Relaxed structures from a DFT study of S on Si's site next to interstitial N in Si (Fd-3m)

They can include metastable forms and reference structures, such as a clean host or a free molecule. Learned potentials proposed many of the starting structures, and made any amorphous part.

A periodic cell (NSSi215, net moment 1 μB), relaxed in HSE06:
217
Lattice="16.3327 0 0 0 0 16.3327 0 -16.3327 0" pbc="T T T"
Si 0.678 -15.655 0.668
Si 6.116 -15.655 0.673
Si 11.567 -15.646 0.687
Si 3.398 -12.935 0.675
Si 8.841 -12.935 0.68
Si 14.29 -12.941 0.664
Si 0.678 -10.217 0.673
Si 6.119 -10.213 0.685
Si 11.56 -10.243 0.706
Si 3.398 -7.491 0.68
Si 8.829 -7.504 0.705
Si 14.289 -7.51 0.706
Si 0.687 -4.766 0.687
Si 6.09 -4.773 0.706
Si 11.557 -4.776 0.698
Si 3.392 -2.043 0.664
Si 8.822 -2.043 0.706
Si 14.284 -2.049 0.683
Si 4.764 -14.29 2.036
Si 10.208 -14.283 2.045
Si 15.656 -14.29 2.027
Si 2.043 -11.569 2.036
Si 7.486 -11.57 2.045
Si 12.935 -11.591 2.041
Si 4.762 -8.847 2.045
Si 2.049 -6.124 2.045
Si 4.742 -3.398 2.041
Si 15.654 -3.404 2.04
Si 2.043 -0.677 2.027
Si 12.929 -0.679 2.04
Si 10.202 -8.863 2.053
Si 15.66 -8.861 2.053
Si 7.469 -6.131 2.053
Si 12.927 -6.136 2.051
Si 10.197 -3.405 2.051
Si 7.471 -0.673 2.053
Si 3.404 -15.652 3.393
Si 8.847 -15.646 3.403
Si 14.295 -15.645 3.388
Si 0.681 -12.929 3.393
Si 6.126 -12.931 3.402
Si 11.567 -12.92 3.404
Si 3.402 -10.207 3.402
Si 8.843 -10.214 3.418
Si 14.293 -10.225 3.397
Si 0.686 -7.485 3.403
Si 6.118 -7.49 3.418
Si 11.565 -7.498 3.406
Si 3.412 -4.766 3.404
Si 8.834 -4.768 3.406
Si 14.294 -4.767 3.397
Si 0.688 -2.038 3.388
Si 6.107 -2.039 3.397
Si 11.565 -2.038 3.397
Si 2.051 -14.282 4.75
Si 12.942 -14.268 4.74
Si 2.065 -3.391 4.74
Si 12.931 -3.401 4.746
Si 15.665 -0.668 4.742
Si 7.494 -14.284 4.767
Si 4.769 -11.563 4.762
Si 10.212 -11.565 4.779
Si 15.662 -11.567 4.762
Si 12.933 -8.865 4.752
Si 2.049 -8.839 4.767
Si 7.487 -8.845 4.775
Si 4.768 -6.12 4.779
Si 10.202 -6.131 4.758
Si 15.66 -6.118 4.761
Si 7.467 -3.4 4.752
Si 4.766 -0.671 4.762
Si 10.215 -0.672 4.761
Si 0.692 -15.64 6.108
Si 6.134 -15.646 6.122
Si 11.587 -15.609 6.093
Si 3.408 -12.925 6.12
Si 8.854 -12.928 6.137
Si 14.292 -12.919 6.119
Si 0.686 -10.199 6.122
Si 6.128 -10.205 6.132
Si 11.573 -10.201 6.14
Si 3.404 -7.479 6.137
Si 8.85 -7.482 6.136
Si 14.298 -7.505 6.097
Si 6.132 -4.76 6.14
Si 11.569 -4.764 6.101
Si 0.723 -4.745 6.093
Si 3.414 -2.041 6.119
Si 8.828 -2.035 6.097
Si 14.301 -2.032 6.087
Si 12.933 -6.145 7.435
Si 10.188 -3.4 7.435
Si 15.702 -3.371 7.423
Si 12.962 -0.631 7.423
Si 4.78 -14.276 7.477
Si 10.219 -14.297 7.492
Si 15.683 -14.261 7.461
Si 2.057 -11.552 7.477
Si 7.497 -11.558 7.493
Si 12.936 -11.57 7.493
Si 4.775 -8.835 7.493
Si 10.221 -8.827 7.504
Si 15.652 -8.845 7.483
Si 2.036 -6.114 7.492
Si 7.506 -6.112 7.504
Si 4.763 -3.397 7.493
Si 7.487 -0.681 7.483
Si 2.072 -0.649 7.461
Si 14.375 -4.802 8.7
Si 11.531 -1.957 8.7
Si 3.427 -15.637 8.837
Si 14.315 -15.603 8.802
Si 0.695 -12.906 8.837
Si 6.137 -12.922 8.848
Si 3.411 -10.195 8.848
Si 14.292 -10.203 8.85
Si 0.729 -2.017 8.802
Si 6.129 -2.041 8.85
Si 8.853 -15.664 8.851
Si 11.59 -12.948 8.852
Si 8.861 -10.198 8.857
Si 0.668 -7.479 8.852
Si 6.135 -7.472 8.857
Si 11.587 -7.456 8.865
Si 3.385 -4.743 8.852
Si 8.877 -4.746 8.865
Si 13.173 -3.16 9.773
S 15.822 -0.511 10.089
Si 7.491 -14.295 10.205
Si 12.951 -14.315 10.224
Si 2.088 -14.245 10.179
Si 10.218 -11.577 10.211
Si 15.655 -11.564 10.208
Si 4.785 -11.548 10.205
Si 2.038 -8.842 10.205
Si 7.513 -8.82 10.221
Si 12.93 -8.846 10.213
Si 4.756 -6.115 10.211
Si 15.63 -6.116 10.207
Si 2.017 -3.382 10.224
Si 7.487 -3.403 10.213
Si 4.769 -0.678 10.208
Si 10.217 -0.703 10.207
Si 10.276 -6.056 10.253
N 12.666 -3.667 11.351
Si 0.748 -15.585 11.544
Si 6.13 -15.654 11.57
Si 11.565 -15.671 11.567
Si 3.426 -12.906 11.571
Si 8.847 -12.933 11.568
Si 14.291 -12.925 11.569
Si 0.679 -10.203 11.57
Si 6.143 -10.19 11.571
Si 11.568 -10.208 11.573
Si 3.4 -7.486 11.568
Si 8.882 -7.45 11.582
Si 14.268 -7.48 11.584
Si 0.662 -4.767 11.567
Si 6.124 -4.765 11.573
Si 8.853 -2.065 11.584
Si 3.407 -2.042 11.569
Si 13.878 -2.454 11.776
Si 11.515 -4.817 11.873
Si 4.761 -14.295 12.924
Si 10.206 -14.299 12.924
Si 15.635 -14.317 12.905
Si 2.038 -11.572 12.924
Si 7.48 -11.577 12.929
Si 12.928 -11.569 12.931
Si 4.755 -8.853 12.929
Si 10.2 -8.861 12.942
Si 15.647 -8.843 12.928
Si 2.033 -6.127 12.924
Si 7.472 -6.132 12.942
Si 4.763 -3.405 12.931
Si 2.015 -0.698 12.905
Si 7.49 -0.686 12.928
Si 15.628 -3.466 12.96
Si 12.867 -0.704 12.96
Si 12.908 -6.241 13.064
Si 10.091 -3.425 13.064
Si 3.382 -15.656 14.266
Si 8.845 -15.657 14.294
Si 14.281 -15.687 14.273
Si 0.677 -12.951 14.266
Si 6.117 -12.936 14.29
Si 11.567 -12.939 14.284
Si 3.397 -10.215 14.29
Si 8.835 -10.221 14.294
Si 14.289 -10.212 14.292
Si 0.676 -7.488 14.294
Si 6.111 -7.498 14.294
Si 3.394 -4.765 14.284
Si 14.283 -4.818 14.349
Si 0.645 -2.052 14.273
Si 6.121 -2.044 14.292
Si 11.514 -2.05 14.349
Si 11.54 -7.572 14.383
Si 8.761 -4.792 14.383
Si 2.037 -14.296 15.639
Si 7.481 -14.294 15.65
Si 12.93 -14.306 15.635
Si 15.653 -11.581 15.637
Si 2.039 -8.852 15.65
Si 2.027 -3.402 15.635
Si 4.752 -0.679 15.637
Si 4.76 -11.573 15.652
Si 10.204 -11.581 15.651
Si 7.478 -8.855 15.655
Si 12.932 -8.9 15.704
Si 15.659 -6.153 15.692
Si 4.752 -6.128 15.651
Si 10.187 -6.146 15.688
Si 7.433 -3.4 15.704
Si 12.916 -3.416 15.669
Si 10.18 -0.674 15.692
Si 15.643 -0.69 15.651

A periodic cell (NSSi215, charge +1), relaxed in HSE06:
217
Lattice="16.3327 0 0 0 0 16.3327 0 -16.3327 0" pbc="T T T"
Si 0.678 -15.656 0.669
Si 6.115 -15.654 0.669
Si 11.566 -15.647 0.686
Si 3.4 -12.933 0.674
Si 8.842 -12.935 0.68
Si 14.289 -12.943 0.661
Si 0.679 -10.218 0.669
Si 6.121 -10.212 0.685
Si 11.56 -10.244 0.707
Si 3.399 -7.492 0.68
Si 8.828 -7.504 0.705
Si 14.289 -7.512 0.708
Si 0.686 -4.767 0.686
Si 6.089 -4.773 0.707
Si 11.556 -4.778 0.701
Si 14.283 -2.05 0.684
Si 3.39 -2.044 0.662
Si 8.821 -2.045 0.709
Si 4.766 -14.289 2.034
Si 10.209 -14.283 2.044
Si 15.656 -14.288 2.026
Si 2.044 -11.567 2.034
Si 7.487 -11.569 2.044
Si 12.935 -11.592 2.041
Si 4.764 -8.846 2.044
Si 2.05 -6.124 2.044
Si 4.741 -3.398 2.04
Si 15.654 -3.405 2.038
Si 2.045 -0.677 2.026
Si 12.928 -0.679 2.039
Si 10.202 -8.863 2.053
Si 15.66 -8.863 2.054
Si 7.469 -6.131 2.053
Si 12.926 -6.137 2.052
Si 10.196 -3.407 2.052
Si 7.47 -0.673 2.054
Si 3.407 -15.651 3.39
Si 8.851 -15.646 3.404
Si 14.294 -15.643 3.385
Si 0.682 -12.926 3.39
Si 6.128 -12.93 3.401
Si 11.566 -12.92 3.403
Si 3.403 -10.205 3.401
Si 8.843 -10.214 3.417
Si 14.293 -10.228 3.398
Si 0.687 -7.482 3.404
Si 6.119 -7.49 3.417
Si 11.564 -7.499 3.406
Si 3.413 -4.767 3.403
Si 8.834 -4.769 3.406
Si 14.295 -4.767 3.397
Si 0.69 -2.039 3.385
Si 6.105 -2.04 3.398
Si 11.566 -2.038 3.397
Si 2.057 -14.276 4.743
Si 12.942 -14.268 4.739
Si 2.066 -3.391 4.739
Si 12.929 -3.404 4.746
Si 15.667 -0.666 4.734
Si 7.496 -14.283 4.764
Si 4.773 -11.561 4.76
Si 10.213 -11.563 4.777
Si 15.665 -11.567 4.762
Si 12.933 -8.866 4.751
Si 2.051 -8.837 4.765
Si 7.489 -8.844 4.774
Si 4.769 -6.12 4.778
Si 10.201 -6.132 4.758
Si 15.659 -6.114 4.766
Si 7.467 -3.4 4.751
Si 4.766 -0.668 4.762
Si 10.219 -0.674 4.766
Si 0.695 -15.638 6.093
Si 6.137 -15.646 6.119
Si 11.59 -15.606 6.099
Si 3.412 -12.921 6.116
Si 8.854 -12.926 6.135
Si 14.292 -12.917 6.117
Si 0.687 -10.196 6.119
Si 6.13 -10.203 6.131
Si 11.573 -10.2 6.139
Si 3.407 -7.479 6.135
Si 8.85 -7.483 6.136
Si 14.297 -7.505 6.096
Si 6.133 -4.761 6.139
Si 11.567 -4.766 6.102
Si 0.728 -4.743 6.098
Si 3.416 -2.042 6.117
Si 8.828 -2.036 6.096
Si 14.304 -2.029 6.077
Si 12.931 -6.148 7.434
Si 10.185 -3.402 7.434
Si 15.691 -3.366 7.426
Si 12.967 -0.643 7.427
Si 4.788 -14.27 7.471
Si 10.214 -14.297 7.492
Si 15.699 -14.256 7.456
Si 7.5 -11.555 7.492
Si 12.936 -11.568 7.492
Si 2.063 -11.545 7.471
Si 4.778 -8.833 7.492
Si 10.222 -8.826 7.504
Si 15.652 -8.845 7.482
Si 2.036 -6.119 7.492
Si 7.507 -6.112 7.504
Si 4.765 -3.397 7.492
Si 7.488 -0.681 7.482
Si 2.078 -0.634 7.456
Si 14.372 -4.805 8.702
Si 11.527 -1.961 8.702
Si 3.442 -15.634 8.833
Si 14.343 -15.609 8.807
Si 11.592 -12.952 8.847
Si 0.699 -12.891 8.834
Si 6.141 -12.919 8.847
Si 3.414 -10.192 8.847
Si 14.292 -10.201 8.848
Si 3.381 -4.741 8.847
Si 0.724 -1.99 8.807
Si 6.132 -2.041 8.848
Si 8.853 -15.665 8.852
Si 8.865 -10.2 8.856
Si 0.667 -7.48 8.852
Si 6.133 -7.468 8.856
Si 11.586 -7.456 8.866
Si 8.877 -4.747 8.866
Si 13.165 -3.167 9.776
S 15.798 -0.535 10.106
Si 7.492 -14.293 10.205
Si 12.957 -14.319 10.236
Si 2.096 -14.237 10.163
Si 10.223 -11.582 10.213
Si 15.657 -11.557 10.205
Si 4.786 -11.547 10.202
Si 2.04 -8.841 10.205
Si 7.513 -8.821 10.222
Si 12.929 -8.845 10.213
Si 4.751 -6.11 10.213
Si 15.629 -6.118 10.208
Si 2.015 -3.376 10.236
Si 7.488 -3.404 10.213
Si 4.776 -0.676 10.205
Si 10.215 -0.704 10.208
Si 10.275 -6.058 10.254
N 12.663 -3.672 11.354
Si 0.746 -15.587 11.513
Si 6.133 -15.652 11.571
Si 11.563 -15.676 11.571
Si 3.43 -12.903 11.571
Si 8.848 -12.934 11.569
Si 14.294 -12.917 11.566
Si 0.681 -10.2 11.571
Si 6.143 -10.191 11.572
Si 11.568 -10.208 11.573
Si 3.399 -7.485 11.569
Si 8.881 -7.452 11.583
Si 14.266 -7.48 11.585
Si 0.657 -4.77 11.571
Si 6.125 -4.765 11.573
Si 8.852 -2.066 11.585
Si 3.416 -2.039 11.566
Si 13.87 -2.463 11.785
Si 11.511 -4.822 11.876
Si 4.763 -14.294 12.924
Si 10.206 -14.299 12.926
Si 15.627 -14.32 12.899
Si 2.039 -11.57 12.924
Si 7.48 -11.577 12.929
Si 12.926 -11.569 12.934
Si 4.756 -8.853 12.929
Si 10.199 -8.862 12.943
Si 15.647 -8.841 12.929
Si 2.034 -6.128 12.926
Si 7.471 -6.134 12.943
Si 4.764 -3.407 12.934
Si 2.013 -0.706 12.899
Si 7.492 -0.686 12.929
Si 15.622 -3.472 12.966
Si 12.86 -0.711 12.966
Si 12.905 -6.245 13.066
Si 10.088 -3.427 13.066
Si 3.378 -15.651 14.265
Si 8.846 -15.658 14.295
Si 14.279 -15.692 14.275
Si 0.682 -12.955 14.265
Si 6.119 -12.935 14.291
Si 11.566 -12.939 14.285
Si 3.398 -10.214 14.291
Si 8.835 -10.222 14.294
Si 14.29 -10.211 14.292
Si 0.675 -7.487 14.295
Si 6.111 -7.498 14.294
Si 3.394 -4.767 14.285
Si 0.641 -2.054 14.275
Si 6.122 -2.043 14.292
Si 11.539 -7.575 14.385
Si 8.759 -4.794 14.384
Si 14.278 -4.824 14.355
Si 11.509 -2.055 14.355
Si 2.038 -14.296 15.643
Si 7.482 -14.294 15.649
Si 12.929 -14.307 15.634
Si 15.652 -11.586 15.633
Si 2.039 -8.851 15.649
Si 2.027 -3.404 15.634
Si 4.747 -0.681 15.633
Si 4.762 -11.571 15.651
Si 10.204 -11.581 15.651
Si 7.478 -8.855 15.655
Si 12.931 -8.901 15.706
Si 15.658 -6.156 15.695
Si 4.752 -6.129 15.651
Si 10.186 -6.147 15.689
Si 7.433 -3.402 15.706
Si 12.914 -3.419 15.673
Si 10.177 -0.675 15.695
Si 15.642 -0.691 15.653
